Relaxed point defects in PCuAg2S4 (I-42m)

Each is one defect in a periodic cell, named by the atoms that it adds and removes. Nearby atoms may have rearranged, and its site needn't be the most stable one. Unless it was free, the lattice is the bulk crystal's, which may come from another functional.

One Ag vacancy (Ag23Cu12P12S48, charge -1), loosely relaxed in r2SCAN:
95
Lattice="0 10.3998 0 10.3998 5.1999 0 2.5999 -2.5999 -17.7247" pbc="T T T"
P 2.617 -2.57 -17.708
Cu 5.144 -0.021 -17.68
P 7.801 2.601 -17.694
Cu 5.204 5.206 -17.715
Cu 10.452 5.223 -17.679
P 7.799 7.802 -17.689
P 12.984 7.777 -17.706
Cu 10.4 10.392 -17.718
S 3.656 -1.326 -16.477
S 6.574 1.422 -16.511
S 3.803 3.801 -16.542
S 9.03 3.776 -16.509
S 11.945 6.53 -16.479
S 6.59 6.615 -16.494
S 9.011 8.989 -16.497
S 11.801 11.8 -16.546
Ag 2.603 5.202 -14.769
Ag 7.837 5.192 -14.766
Ag 5.07 7.832 -14.817
Ag 10.528 7.768 -14.819
Ag 7.766 10.403 -14.764
Ag 5.081 2.543 -14.715
Ag 10.526 2.638 -14.713
S 3.655 1.323 -13.053
S 11.949 3.881 -13.057
S 6.584 3.788 -13.035
S 3.805 6.586 -12.981
S 9.027 6.625 -13.03
S 6.57 8.981 -13.027
S 11.802 9.014 -12.986
S 9.017 11.81 -13.033
P 7.802 2.602 -11.851
Cu 5.144 0.013 -11.836
P 2.616 2.576 -11.832
Cu 5.201 5.18 -11.778
Cu 10.458 5.189 -11.845
P 2.588 7.828 -11.834
P 7.799 7.801 -11.847
Cu 10.406 10.411 -11.783
S 6.596 1.403 -10.659
S 9.01 3.799 -10.66
S 3.797 3.776 -10.599
S 6.628 6.598 -10.623
S 11.794 6.633 -10.587
S 3.806 8.97 -10.584
S 8.974 9.002 -10.625
S 11.802 11.829 -10.605
Ag 2.603 0.009 -8.885
Ag 5.213 2.574 -8.878
Ag 2.597 5.211 -8.88
Ag 7.821 5.178 -8.886
Ag 5.214 7.772 -8.871
Ag 10.393 7.831 -8.871
Ag 7.77 10.41 -8.887
Ag 10.392 13.027 -8.874
S 4.021 1.182 -7.124
S 1.191 4.02 -7.124
S 6.389 4.01 -7.126
S 4.021 6.381 -7.122
S 9.216 6.383 -7.134
S 1.193 9.22 -7.128
S 6.388 9.211 -7.121
S 9.212 11.579 -7.139
Cu 2.601 2.59 -5.952
Cu 2.603 7.796 -5.954
Cu 7.8 7.783 -5.954
Cu 7.796 12.979 -5.956
P 5.205 5.195 -5.903
P 10.4 5.199 -5.908
P 5.203 10.396 -5.901
P 10.397 10.4 -5.908
S 1.199 1.207 -4.723
S 3.994 3.993 -4.726
S 9.192 3.989 -4.738
S 1.199 6.41 -4.73
S 6.408 6.398 -4.717
S 3.994 9.194 -4.721
S 9.191 9.191 -4.733
S 6.404 11.598 -4.713
Ag 2.617 5.221 -2.958
Ag 7.796 5.174 -2.951
Ag 5.184 2.593 -2.94
Ag 5.219 7.822 -2.94
Ag 10.4 7.816 -2.936
Ag 2.608 10.41 -2.948
Ag 7.803 10.382 -2.945
Ag 10.398 13.012 -2.946
S 1.218 4.027 -1.215
S 6.381 3.991 -1.18
S 4.022 6.411 -1.182
S 9.188 6.384 -1.217
S 1.208 9.211 -1.194
S 6.408 9.201 -1.153
S 3.992 11.605 -1.155
S 9.198 11.593 -1.198

One Cu vacancy (Ag24Cu11P12S48, charge -1), relaxed in r2SCAN:
95
Lattice="0 10.3998 0 10.3998 5.1999 0 2.5999 -2.5999 -17.7247" pbc="T T T"
P 7.809 7.822 -17.719
P 12.99 7.787 -17.721
S 6.588 6.614 -16.654
S 3.811 3.791 -16.65
S 11.75 6.583 -16.556
S 9.052 9.027 -16.557
S 3.784 -1.363 -16.516
S 6.621 1.367 -16.515
S 8.987 3.789 -16.502
S 11.812 11.823 -16.5
Ag 2.585 0.044 -14.776
Ag 5.127 2.644 -14.845
Ag 10.393 2.6 -14.771
Ag 2.675 5.098 -14.831
Ag 7.723 5.311 -14.83
Ag 5.278 7.761 -14.843
Ag 10.393 7.797 -14.774
Ag 7.823 10.365 -14.774
S 3.815 1.411 -13.005
S 6.606 3.79 -13.043
S 11.801 3.807 -13.005
S 3.798 6.613 -13.045
S 8.998 6.589 -13.002
S 6.595 8.993 -13.007
S 11.806 9.007 -13.009
S 9.006 11.791 -12.996
P 2.607 2.605 -11.824
P 7.798 2.603 -11.835
Cu 5.202 5.199 -11.832
Cu 10.403 5.192 -11.774
P 2.607 7.799 -11.837
P 7.798 7.796 -11.822
Cu 5.206 10.397 -11.778
Cu 10.405 10.389 -11.773
S 6.608 1.42 -10.608
S 3.804 3.797 -10.617
S 8.98 3.789 -10.604
S 6.597 6.606 -10.618
S 11.812 6.62 -10.606
S 3.795 8.983 -10.61
S 8.984 8.983 -10.6
S 11.821 11.81 -10.611
Ag 2.599 -0.002 -8.868
Ag 5.198 2.601 -8.858
Ag 2.609 5.202 -8.863
Ag 7.789 5.21 -8.865
Ag 5.197 7.792 -8.861
Ag 10.406 7.806 -8.855
Ag 7.793 10.411 -8.856
Ag 10.412 13.003 -8.872
S 4.015 1.178 -7.12
S 1.195 4.019 -7.115
S 6.387 4.019 -7.115
S 4.006 6.396 -7.107
S 9.22 6.379 -7.122
S 1.196 9.207 -7.113
S 6.379 9.213 -7.118
S 9.232 11.586 -7.125
Cu 2.602 2.586 -5.954
Cu 7.797 7.788 -5.956
Cu 7.803 12.984 -5.955
P 5.197 5.204 -5.893
P 10.405 5.193 -5.896
Cu 2.598 7.8 -5.901
P 5.196 10.395 -5.882
P 10.409 10.403 -5.884
S 1.211 1.194 -4.717
S 3.985 4.002 -4.723
S 9.201 3.981 -4.726
S 1.202 6.394 -4.683
S 6.396 6.413 -4.715
S 3.999 9.207 -4.684
S 9.192 9.19 -4.734
S 6.404 11.606 -4.722
Ag 7.813 5.2 -2.964
Ag 10.375 7.773 -2.951
Ag 7.811 10.399 -2.958
Ag 5.221 2.649 -2.947
Ag 2.691 5.25 -2.889
Ag 5.122 7.699 -2.888
Ag 2.519 10.351 -2.885
Ag 10.482 13.119 -2.895
S 1.176 3.979 -1.219
S 6.447 3.995 -1.177
S 9.157 6.419 -1.178
S 6.386 9.225 -1.231
S 4.028 11.628 -1.222
S 9.216 11.589 -1.231
S 3.989 6.394 -1.07
S 1.213 9.212 -1.068
Cu 2.601 2.601 -0.015
P 5.205 5.186 -0.002
P 10.394 5.223 -0.002
Cu 7.731 7.801 -0.011
Cu 7.87 13.008 -0.008

One P vacancy (Ag24Cu12P11S48, charge -5), loosely relaxed in r2SCAN:
95
Lattice="0 10.3998 0 10.3998 5.1999 0 2.5999 -2.5999 -17.7247" pbc="T T T"
Cu 5.146 -0.045 -17.692
P 7.753 2.603 -17.693
P 2.606 7.781 -17.678
Cu 10.452 10.368 -17.664
S 11.804 6.574 -16.659
S 3.789 3.775 -16.64
S 6.607 6.612 -16.626
S 3.773 -1.446 -16.495
S 6.53 1.416 -16.497
S 8.918 3.807 -16.494
S 9.037 8.958 -16.489
S 11.875 11.746 -16.499
Ag 10.636 2.937 -14.904
Ag 2.174 0.136 -14.689
Ag 5.162 2.71 -14.669
Ag 7.694 5.277 -14.685
Ag 10.501 7.639 -14.727
Ag 7.84 10.471 -14.739
Ag 2.898 4.729 -14.594
Ag 5.531 7.475 -14.635
S 3.978 6.358 -13.261
S 3.796 1.41 -12.955
S 11.688 3.899 -13.037
S 6.62 9.081 -12.961
S 9.067 11.821 -12.974
S 6.638 3.801 -12.888
S 8.965 6.585 -12.913
S 11.7 8.923 -12.904
P 2.585 2.579 -11.754
P 7.881 2.586 -11.776
Cu 5.149 5.195 -11.796
Cu 10.39 5.163 -11.794
P 7.729 7.797 -11.77
Cu 5.134 10.354 -11.611
Cu 10.399 10.461 -11.588
S 3.773 8.862 -10.725
S 11.895 11.806 -10.718
S 6.601 1.429 -10.599
S 3.714 3.834 -10.557
S 6.494 6.667 -10.56
S 8.981 8.962 -10.581
S 9.062 3.738 -10.506
S 11.83 6.553 -10.532
Ag 3.103 0.07 -9.066
Ag 10.299 12.3 -9.052
Ag 7.769 5.228 -8.978
Ag 5.13 2.625 -8.898
Ag 10.352 7.715 -8.878
Ag 5.272 8.606 -8.936
Ag 7.791 10.425 -8.907
Ag 2.409 5.517 -8.796
S 1.119 9.249 -7.26
S 4.125 6.465 -7.212
S 3.999 1.227 -7.064
S 1.151 4.003 -7.125
S 6.377 4.038 -7.133
S 9.167 6.357 -7.114
S 6.486 9.26 -6.967
S 9.15 11.591 -7.035
Cu 2.582 7.84 -6.125
P 10.419 5.148 -5.967
Cu 2.54 2.608 -5.923
Cu 7.753 2.656 -5.901
P 5.169 5.249 -5.95
P 5.195 10.441 -5.857
P 10.396 10.384 -5.899
Cu 7.838 7.729 -5.849
S 3.944 4.033 -4.756
S 1.242 6.442 -4.8
S 1.206 1.153 -4.728
S 9.195 3.999 -4.709
S 6.376 6.401 -4.667
S 3.943 9.201 -4.75
S 9.238 9.164 -4.664
S 6.356 11.674 -4.65
Ag 7.732 5.141 -2.957
Ag 2.534 5.236 -2.999
Ag 5.142 7.875 -2.959
Ag 7.814 10.424 -3.027
Ag 10.436 12.972 -3.006
Ag 5.168 2.792 -2.947
Ag 10.411 7.644 -2.941
Ag 2.674 10.415 -2.918
S 1.214 3.944 -1.291
S 1.189 9.22 -1.26
S 6.442 9.213 -1.257
S 9.192 11.611 -1.281
S 9.156 6.335 -1.206
S 3.976 6.381 -1.249
S 4.045 11.67 -1.207
S 6.402 3.983 -1.11
Cu 2.583 7.815 -0.106
P 10.405 10.376 -0.104
Cu 7.74 7.723 -0.049
P 5.24 10.418 -0.029

One P vacancy (Ag24Cu12P11S48, charge -3), loosely relaxed in r2SCAN:
95
Lattice="0 10.3998 0 10.3998 5.1999 0 2.5999 -2.5999 -17.7247" pbc="T T T"
Cu 5.115 -0.054 -17.693
P 2.598 2.598 -17.702
P 7.869 2.59 -17.72
Cu 5.151 5.232 -17.708
Cu 10.442 5.169 -17.712
P 7.728 7.813 -17.722
Cu 10.488 10.454 -17.69
S 3.782 -1.408 -16.602
S 6.612 1.369 -16.602
S 8.988 9.032 -16.603
S 11.825 11.815 -16.61
S 3.736 3.823 -16.464
S 11.861 6.574 -16.463
S 6.529 6.67 -16.45
S 9.073 3.733 -16.45
Ag 10.359 2.032 -14.864
Ag 5.201 2.537 -14.853
Ag 7.81 5.211 -14.857
Ag 10.401 7.863 -14.852
Ag 3.095 -0.017 -14.813
Ag 5.225 8.343 -14.843
Ag 7.801 10.398 -14.816
Ag 12.478 10.396 -14.836
S 11.819 3.767 -13.065
S 3.773 6.636 -13.063
S 3.834 1.416 -12.951
S 6.586 3.8 -13.044
S 9.017 6.61 -13.036
S 6.639 9.014 -12.947
S 11.776 8.982 -12.943
S 8.968 11.774 -12.947
Cu 5.169 5.241 -11.872
Cu 10.444 5.179 -11.872
P 2.6 7.804 -11.869
P 2.609 2.599 -11.789
P 7.774 2.627 -11.822
P 7.827 7.771 -11.806
Cu 5.19 10.365 -11.717
Cu 10.414 10.413 -11.701
S 6.585 1.448 -10.585
S 3.803 3.818 -10.608
S 8.978 3.834 -10.643
S 6.619 6.571 -10.62
S 11.828 6.576 -10.6
S 9.014 8.945 -10.565
S 3.786 8.961 -10.573
S 11.808 11.848 -10.581
Ag 5.166 2.634 -8.85
Ag 2.567 5.196 -8.887
Ag 10.421 7.716 -8.852
Ag 5.223 7.76 -8.869
Ag 7.828 10.437 -8.908
Ag 10.394 13.09 -8.888
Ag 2.65 0.029 -8.836
Ag 7.757 5.131 -8.839
S 1.194 3.983 -7.16
S 4.009 6.357 -7.157
S 6.391 9.253 -7.176
S 9.217 11.622 -7.174
S 4.019 1.228 -7.08
S 6.379 3.965 -7.069
S 9.201 6.343 -7.139
S 1.181 9.251 -7.137
Cu 2.61 7.833 -6.023
Cu 7.773 7.767 -6.038
P 10.398 10.401 -5.979
Cu 2.555 2.577 -5.862
P 5.171 5.179 -5.895
P 5.23 10.421 -5.903
Cu 7.854 13.005 -5.86
P 10.392 5.197 -5.839
S 1.233 6.379 -4.823
S 6.369 6.419 -4.762
S 4.03 9.184 -4.769
S 9.159 9.219 -4.835
S 1.156 1.194 -4.657
S 3.96 4.023 -4.677
S 9.234 4.003 -4.65
S 6.44 11.573 -4.68
Ag 5.203 2.598 -2.909
Ag 2.57 5.328 -2.858
Ag 7.834 5.672 -2.922
Ag 0.569 7.699 -2.879
Ag 5.197 7.809 -2.911
Ag 9.827 7.898 -2.892
Ag 2.563 9.931 -2.929
Ag 7.841 10.267 -2.862
S 1.167 4.006 -1.208
S 6.452 4.043 -1.242
S 3.945 11.558 -1.246
S 9.23 11.592 -1.207
S 4.03 6.441 -1.098
S 9.19 6.46 -1.133
S 1.214 9.15 -1.129
S 6.37 9.166 -1.1

One P vacancy (Ag24Cu12P11S48, charge -4, atomic moments summing to 0.8 μB), loosely relaxed in r2SCAN:
95
Lattice="0 10.3998 0 10.3998 5.1999 0 2.5999 -2.5999 -17.7247" pbc="T T T"
Cu 5.118 -0.054 -17.692
P 2.6 2.597 -17.702
Cu 10.489 10.453 -17.683
S 6.607 1.374 -16.606
S 8.991 9.025 -16.606
S 11.805 11.803 -16.55
S 3.805 -1.396 -16.55
S 9.067 3.749 -16.473
S 3.748 3.825 -16.482
S 11.854 6.572 -16.479
S 6.533 6.653 -16.474
Ag 5.175 2.526 -14.865
Ag 7.809 5.211 -14.858
Ag 10.427 7.875 -14.865
Ag 3.096 0.008 -14.783
Ag 10.319 2.035 -14.831
Ag 5.268 8.347 -14.815
Ag 7.802 10.398 -14.839
Ag 12.475 10.36 -14.804
S 11.826 3.767 -13.051
S 3.771 6.639 -13.052
S 6.578 3.798 -13.046
S 9.023 6.613 -13.037
S 3.836 1.425 -12.929
S 6.655 9.022 -12.931
S 11.773 8.972 -12.918
S 8.951 11.769 -12.932
Cu 5.17 5.241 -11.871
Cu 10.445 5.182 -11.873
P 2.603 7.804 -11.863
P 2.611 2.597 -11.768
P 7.764 2.631 -11.819
P 7.837 7.77 -11.803
Cu 5.191 10.365 -11.704
Cu 10.412 10.418 -11.69
S 6.579 1.454 -10.573
S 3.806 3.824 -10.592
S 8.973 3.841 -10.644
S 6.625 6.566 -10.618
S 11.829 6.567 -10.584
S 9.022 8.941 -10.554
S 3.792 8.959 -10.561
S 11.802 11.855 -10.572
Ag 2.564 5.206 -8.888
Ag 5.234 7.753 -8.867
Ag 7.825 10.432 -8.914
Ag 10.386 13.1 -8.89
Ag 2.656 0.025 -8.831
Ag 5.164 2.63 -8.842
Ag 7.751 5.126 -8.835
Ag 10.422 7.712 -8.847
S 1.196 3.981 -7.172
S 4.008 6.358 -7.163
S 6.396 9.254 -7.18
S 9.212 11.627 -7.188
S 4.019 1.228 -7.078
S 6.375 3.964 -7.068
S 9.198 6.339 -7.147
S 1.18 9.252 -7.144
Cu 2.611 7.837 -6.031
Cu 7.772 7.76 -6.044
P 10.397 10.402 -5.994
Cu 2.552 2.579 -5.861
P 5.166 5.18 -5.893
P 5.234 10.419 -5.902
Cu 7.854 13.005 -5.859
P 10.392 5.197 -5.841
S 9.155 9.227 -4.856
S 1.235 6.373 -4.843
S 6.358 6.422 -4.767
S 4.039 9.18 -4.773
S 1.152 1.192 -4.665
S 3.958 4.022 -4.677
S 9.238 4.004 -4.659
S 6.44 11.574 -4.68
Ag 5.202 2.599 -2.892
Ag 2.546 5.323 -2.852
Ag 7.818 5.664 -2.947
Ag 0.568 7.668 -2.903
Ag 5.197 7.81 -2.894
Ag 9.832 7.931 -2.918
Ag 2.581 9.93 -2.948
Ag 7.862 10.272 -2.856
S 1.166 4.001 -1.203
S 6.456 4.034 -1.23
S 9.177 6.479 -1.187
S 1.221 9.135 -1.182
S 3.94 11.566 -1.236
S 9.232 11.595 -1.201
S 4.027 6.428 -1.113
S 6.374 9.176 -1.113
P 5.271 5.193 0.001
Cu 2.554 7.826 -0.016
Cu 7.839 7.775 -0.008
P 5.124 10.408 -0.001

One P vacancy (Ag24Cu12P11S48, charge -2, atomic moments summing to 0.8 μB), loosely relaxed in r2SCAN:
95
Lattice="0 10.3998 0 10.3998 5.1999 0 2.5999 -2.5999 -17.7247" pbc="T T T"
Cu 5.141 -0.03 -17.67
Cu 5.159 5.228 -17.7
Cu 10.434 5.173 -17.707
P 12.998 7.797 -17.722
Cu 10.455 10.44 -17.665
S 3.781 -1.397 -16.633
S 6.627 1.369 -16.619
S 8.971 9.033 -16.62
S 11.826 11.805 -16.634
S 9.05 3.744 -16.462
S 3.76 3.788 -16.482
S 11.84 6.604 -16.48
S 6.549 6.661 -16.462
Ag 10.364 2.065 -14.882
Ag 5.215 8.308 -14.87
Ag 12.528 10.397 -14.853
Ag 3.05 -0.024 -14.835
Ag 5.219 2.514 -14.84
Ag 7.805 5.21 -14.824
Ag 10.382 7.889 -14.84
Ag 7.799 10.395 -14.806
S 11.818 3.767 -13.076
S 3.778 6.634 -13.075
S 3.823 1.406 -12.966
S 6.582 3.793 -13.044
S 9.02 6.615 -13.038
S 6.627 9.006 -12.963
S 11.788 8.992 -12.958
S 8.975 11.777 -12.96
Cu 5.167 5.24 -11.87
Cu 10.446 5.176 -11.874
P 2.601 7.801 -11.876
P 2.61 2.598 -11.795
P 7.778 2.624 -11.823
P 7.822 7.774 -11.809
Cu 5.189 10.364 -11.732
Cu 10.415 10.412 -11.716
S 6.592 1.439 -10.595
S 3.803 3.811 -10.612
S 8.98 3.831 -10.647
S 6.619 6.572 -10.624
S 11.823 6.585 -10.608
S 3.781 8.964 -10.583
S 9.009 8.95 -10.575
S 11.81 11.847 -10.588
Ag 5.174 2.629 -8.851
Ag 2.572 5.198 -8.882
Ag 5.217 7.763 -8.872
Ag 7.831 10.436 -8.897
Ag 10.397 13.087 -8.882
Ag 2.634 0.021 -8.839
Ag 7.768 5.142 -8.838
Ag 10.421 7.725 -8.846
S 6.385 9.251 -7.168
S 9.223 11.614 -7.152
S 4.014 1.224 -7.085
S 1.194 3.991 -7.138
S 6.388 3.967 -7.071
S 9.208 6.347 -7.121
S 4.014 6.361 -7.145
S 1.173 9.251 -7.118
Cu 2.607 7.83 -6.009
Cu 7.775 7.777 -6.026
P 10.4 10.4 -5.951
Cu 2.553 2.567 -5.861
P 5.18 5.176 -5.896
P 5.224 10.423 -5.904
Cu 7.86 13.01 -5.861
P 10.391 5.199 -5.819
S 1.231 6.391 -4.793
S 6.382 6.415 -4.757
S 4.019 9.19 -4.762
S 9.163 9.207 -4.806
S 3.971 4.011 -4.685
S 6.433 11.583 -4.686
S 1.161 1.192 -4.63
S 9.23 4.005 -4.624
Ag 5.204 2.601 -2.909
Ag 2.584 5.289 -2.883
Ag 7.832 5.686 -2.879
Ag 5.198 7.809 -2.942
Ag 9.839 7.868 -2.851
Ag 2.568 9.916 -2.883
Ag 7.83 10.303 -2.885
Ag 0.555 7.729 -2.837
S 6.471 4.059 -1.264
S 3.922 11.549 -1.264
S 1.151 3.983 -1.233
S 9.242 11.615 -1.227
S 4.026 6.437 -1.129
S 9.188 6.446 -1.075
S 1.216 9.163 -1.072
S 6.37 9.17 -1.13
P 5.265 5.206 -0.019
P 5.129 10.4 -0.021

One interstitial S atom (Ag24Cu12P12S49, charge -2), loosely relaxed in r2SCAN:
97
Lattice="0 10.3998 0 10.3998 5.1999 0 2.5999 -2.5999 -17.7247" pbc="T T T"
P 7.841 2.59 -17.665
P 12.953 7.811 -17.665
Cu 10.397 10.401 -17.297
S 3.98 -1.223 -16.673
S 6.422 6.416 -16.677
S 8.736 8.715 -16.692
S 12.066 12.089 -16.693
S 6.641 1.412 -16.467
S 3.755 3.786 -16.466
S 9.046 3.83 -16.521
S 11.749 6.567 -16.521
S 10.399 10.401 -14.965
Ag 5.203 7.8 -14.895
Ag 2.678 -0.003 -14.803
Ag 10.475 2.608 -14.756
Ag 7.734 5.206 -14.8
Ag 2.59 5.299 -14.758
Ag 10.323 7.793 -14.759
Ag 7.809 10.302 -14.76
Ag 5.195 2.598 -14.696
S 11.807 3.85 -13.008
S 3.82 6.627 -13.033
S 9.005 6.55 -13.002
S 6.583 8.977 -13.027
S 3.883 1.312 -12.901
S 6.516 3.89 -12.908
S 11.957 8.833 -12.899
S 8.845 11.971 -12.901
Cu 10.395 10.402 -11.977
P 2.601 7.809 -11.851
P 7.805 7.79 -11.85
P 2.683 2.515 -11.689
P 7.719 2.69 -11.69
Cu 5.111 5.227 -11.722
Cu 10.413 5.199 -11.709
Cu 5.295 10.376 -11.717
S 9.042 8.999 -10.707
S 11.761 11.799 -10.712
S 6.581 6.666 -10.608
S 3.823 8.934 -10.608
S 6.583 1.435 -10.463
S 3.828 3.767 -10.464
S 8.938 3.883 -10.48
S 11.865 6.524 -10.471
Ag 2.478 5.259 -8.912
Ag 10.399 7.857 -8.901
Ag 7.909 10.325 -8.902
Ag 10.438 12.98 -8.921
Ag 2.67 -0.137 -8.819
Ag 7.728 5.335 -8.821
Ag 5.178 7.777 -8.802
Ag 5.178 2.567 -8.745
S 9.223 11.603 -7.156
S 3.991 1.137 -7.085
S 1.185 4.038 -7.109
S 6.406 4.018 -7.119
S 3.988 6.336 -7.111
S 9.234 6.427 -7.127
S 1.153 9.198 -7.104
S 6.411 9.218 -7.14
Cu 2.593 7.783 -5.953
Cu 7.796 7.796 -5.962
Cu 2.597 2.606 -5.944
P 5.21 5.175 -5.904
P 10.385 5.214 -5.898
P 5.218 10.375 -5.891
P 10.385 10.428 -5.91
Cu 7.815 12.984 -5.949
S 1.17 1.242 -4.742
S 4.036 3.941 -4.716
S 9.167 4.018 -4.719
S 1.161 6.446 -4.711
S 6.443 6.354 -4.736
S 4.042 9.129 -4.748
S 9.141 9.265 -4.742
S 6.422 11.591 -4.721
Ag 2.59 5.176 -3.055
Ag 2.612 10.396 -3.127
Ag 5.158 7.571 -2.986
Ag 10.439 8.038 -3.013
Ag 5.388 2.72 -2.898
Ag 7.752 5.105 -2.855
Ag 7.845 10.508 -2.853
Ag 10.221 12.9 -2.9
S 9.297 6.539 -1.386
S 6.318 9.062 -1.373
S 1.252 9.23 -1.402
S 3.96 11.57 -1.406
S 1.211 4.114 -1.176
S 3.979 6.272 -1.185
S 6.509 3.93 -1.007
S 9.093 11.678 -1.008
P 0.176 0.174 -0.185
P 5.029 10.225 -0.181
Cu 2.77 2.693 -0.103
Cu 2.435 7.692 -0.106
Cu 7.805 7.786 -0.097

One interstitial S atom (Ag24Cu12P12S49, charge -1, atomic moments summing to 0.8 μB), relaxed in r2SCAN:
97
Lattice="0 10.3998 0 10.3998 5.1999 0 2.5999 -2.5999 -17.7247" pbc="T T T"
P 7.833 2.586 -17.658
P 12.962 7.818 -17.657
Cu 10.391 10.406 -17.258
S 3.914 -1.282 -16.693
S 6.49 6.478 -16.694
S 8.769 8.737 -16.658
S 12.032 12.062 -16.662
S 6.629 1.408 -16.463
S 3.773 3.797 -16.468
S 9.041 3.828 -16.524
S 11.756 6.569 -16.528
S 10.4 10.397 -14.966
Ag 5.204 7.8 -14.907
Ag 2.67 0.007 -14.8
Ag 7.739 5.196 -14.794
Ag 5.193 2.599 -14.684
Ag 10.433 2.642 -14.723
Ag 2.621 5.269 -14.729
Ag 10.367 7.751 -14.721
Ag 7.777 10.335 -14.733
S 11.815 3.853 -13.008
S 8.995 6.544 -12.998
S 3.831 6.631 -13.033
S 6.574 8.973 -13.027
S 3.868 1.327 -12.9
S 6.529 3.875 -12.903
S 11.951 8.845 -12.893
S 8.853 11.957 -12.892
Cu 10.4 10.397 -11.986
P 2.608 7.81 -11.847
P 7.798 7.789 -11.844
P 2.676 2.521 -11.674
P 7.726 2.681 -11.676
Cu 5.121 5.222 -11.723
Cu 10.412 5.194 -11.715
Cu 5.286 10.385 -11.725
S 9.033 8.998 -10.704
S 11.769 11.803 -10.709
S 6.584 6.661 -10.605
S 3.821 8.942 -10.609
S 6.585 1.428 -10.465
S 3.827 3.77 -10.468
S 8.948 3.873 -10.48
S 11.854 6.531 -10.474
Ag 2.481 5.257 -8.907
Ag 10.399 7.867 -8.895
Ag 7.904 10.325 -8.89
Ag 10.448 12.983 -8.909
Ag 2.665 -0.128 -8.819
Ag 7.738 5.327 -8.819
Ag 5.171 7.776 -8.808
Ag 5.172 2.558 -8.747
S 9.224 11.606 -7.153
S 3.988 1.137 -7.081
S 1.191 4.035 -7.108
S 6.4 4.017 -7.123
S 3.985 6.341 -7.113
S 9.237 6.426 -7.127
S 1.16 9.2 -7.098
S 6.405 9.214 -7.139
Cu 2.596 7.784 -5.95
Cu 7.796 7.796 -5.966
Cu 7.812 12.991 -5.953
Cu 2.597 2.602 -5.938
P 5.204 5.177 -5.911
P 10.388 5.215 -5.899
P 5.216 10.373 -5.893
P 10.39 10.427 -5.916
S 1.169 1.242 -4.733
S 4.025 3.952 -4.718
S 9.166 4.015 -4.727
S 1.171 6.437 -4.713
S 6.437 6.36 -4.745
S 4.043 9.128 -4.742
S 9.147 9.258 -4.749
S 6.425 11.594 -4.732
Ag 2.616 10.395 -3.124
Ag 2.586 5.173 -3.037
Ag 5.167 7.574 -2.985
Ag 10.432 8.032 -3.011
Ag 5.386 2.716 -2.937
Ag 7.732 5.096 -2.898
Ag 7.862 10.52 -2.894
Ag 10.219 12.903 -2.937
S 9.268 6.507 -1.399
S 6.346 9.091 -1.388
S 1.243 9.208 -1.401
S 3.967 11.594 -1.401
S 1.198 4.106 -1.166
S 3.992 6.277 -1.178
S 6.488 3.938 -1.034
S 9.11 11.673 -1.03
P 0.133 0.132 -0.223
P 5.072 10.266 -0.221
Cu 2.736 2.673 -0.085
Cu 2.477 7.721 -0.096
Cu 7.804 7.786 -0.108

One interstitial Ag atom (Ag25Cu12P12S48, charge +1), relaxed in r2SCAN:
97
Lattice="0 10.3998 0 10.3998 5.1999 0 2.5999 -2.5999 -17.7247" pbc="T T T"
P 12.993 2.64 -17.703
Cu 5.176 5.249 -17.718
S 11.803 6.562 -16.715
S 8.99 9.085 -16.727
S 6.521 1.447 -16.572
S 3.786 3.81 -16.572
S 6.571 6.673 -16.558
S 3.82 -1.364 -16.522
S 8.941 3.831 -16.51
S 11.814 11.846 -16.478
Ag 7.957 10.701 -14.898
Ag 2.596 -0.026 -14.757
Ag 10.272 2.549 -14.772
Ag 5.144 2.634 -14.744
Ag 2.618 5.19 -14.738
Ag 7.766 5.262 -14.734
Ag 5.173 7.844 -14.698
Ag 11.664 7.791 -14.728
Ag 8.905 7.949 -14.67
S 3.792 1.405 -12.96
S 6.589 3.813 -12.992
S 11.786 3.752 -13.017
S 3.823 6.559 -12.972
S 6.678 8.992 -12.964
S 9.013 11.767 -12.935
S 8.989 6.543 -12.764
S 11.816 9.065 -12.76
P 7.78 2.605 -11.794
P 2.599 7.776 -11.809
Cu 5.216 10.363 -11.836
P 2.655 2.584 -11.668
Cu 10.516 5.131 -11.69
Cu 5.207 5.172 -11.715
P 7.741 7.785 -11.639
Cu 10.307 10.402 -11.594
S 6.585 1.406 -10.621
S 8.984 3.775 -10.588
S 3.804 8.979 -10.642
S 11.811 11.827 -10.559
S 3.861 3.747 -10.481
S 6.524 6.617 -10.468
S 11.87 6.566 -10.497
S 8.928 8.976 -10.434
Ag 2.602 5.213 -8.851
Ag 2.676 -0.129 -8.802
Ag 5.274 2.493 -8.768
Ag 7.811 5.16 -8.839
Ag 10.46 7.786 -8.819
Ag 5.092 7.881 -8.772
Ag 7.714 10.503 -8.79
Ag 10.376 13.011 -8.836
S 3.981 1.176 -7.084
S 1.183 4.046 -7.107
S 6.384 4.019 -7.103
S 3.984 6.379 -7.089
S 9.205 6.39 -7.134
S 1.161 9.204 -7.095
S 6.373 9.225 -7.083
S 9.21 11.605 -7.092
Cu 2.571 2.609 -5.951
Cu 7.796 7.789 -5.956
Cu 7.771 2.584 -5.936
P 5.192 5.198 -5.898
P 10.375 5.21 -5.903
Cu 2.567 7.79 -5.922
P 5.178 10.401 -5.866
P 10.39 10.409 -5.881
S 1.17 1.229 -4.734
S 3.992 3.98 -4.733
S 9.15 4.018 -4.734
S 1.185 6.409 -4.692
S 6.412 6.401 -4.734
S 3.966 9.188 -4.712
S 9.175 9.19 -4.73
S 6.384 11.607 -4.696
Ag 5.212 2.658 -2.952
Ag 2.691 5.246 -3.009
Ag 7.808 5.238 -2.954
Ag 5.186 7.748 -3.009
Ag 10.337 7.782 -2.96
Ag 2.516 10.385 -3.012
Ag 7.83 10.41 -2.975
Ag 10.4 13.109 -2.998
S 1.224 4.04 -1.301
S 6.334 9.229 -1.281
S 3.927 11.62 -1.294
S 9.226 11.647 -1.268
S 6.38 4.062 -1.195
S 9.178 6.42 -1.171
S 3.977 6.456 -1.196
S 1.171 9.242 -1.177
Cu 2.561 2.618 -0.059
P 0.031 5.226 -0.116
Cu 7.658 7.784 -0.069
P 5.13 10.436 -0.117
Cu 7.903 13.121 -0.067
P 5.156 5.245 -0.015
